Relaxed point defects in SrPt5Ge2 (Immm)

Each is one defect in a periodic cell, named by the atoms that it adds and removes. Nearby atoms may have rearranged, and its site needn't be the most stable one. Unless it was free, the lattice is the bulk crystal's, which may come from another functional.

One interstitial H atom (Ge8HPt20Sr4), relaxed in r2SCAN with the lattice free:
33
Lattice="-7.9849 0 0 3.9925 7.2023 0 -7.9849 -7.2023 -9.9395" pbc="T T T"
Pt -9.982 -4.973 -8.455
Pt -9.982 -2.162 -8.526
Pt -13.974 -4.958 -8.404
Pt -5.989 -2.165 -8.421
Ge -11.953 -3.576 -7.477
Ge -8.01 -3.576 -7.477
Ge -9.982 0.006 -7.45
Ge -5.989 0.042 -7.4
Pt -8 -1.398 -6.419
Pt -3.978 -1.398 -6.419
Pt -7.984 1.419 -6.44
Pt -3.994 1.419 -6.44
Sr -5.989 -3.588 -5
Pt -5.989 0.031 -4.962
Pt -1.997 0.031 -4.988
Sr -5.989 3.614 -4.95
Pt -7.971 -1.398 -3.531
Pt -4.007 -1.398 -3.531
Pt -7.987 1.419 -3.511
Pt -3.991 1.419 -3.511
Ge -1.997 0.042 -2.551
Ge -5.989 0.006 -2.501
Ge -3.968 3.626 -2.474
Ge -0.025 3.626 -2.474
Pt -5.989 2.245 -1.547
Pt -1.997 2.229 -1.496
Pt 1.996 5.038 -1.53
Pt -1.997 5.04 -1.425
Sr -4.02 0.106 -0.006
Sr 0.027 0.106 -0.006
Pt -4.015 3.525 -0.006
Pt 0.022 3.525 -0.006
H 1.996 5.872 -0.006
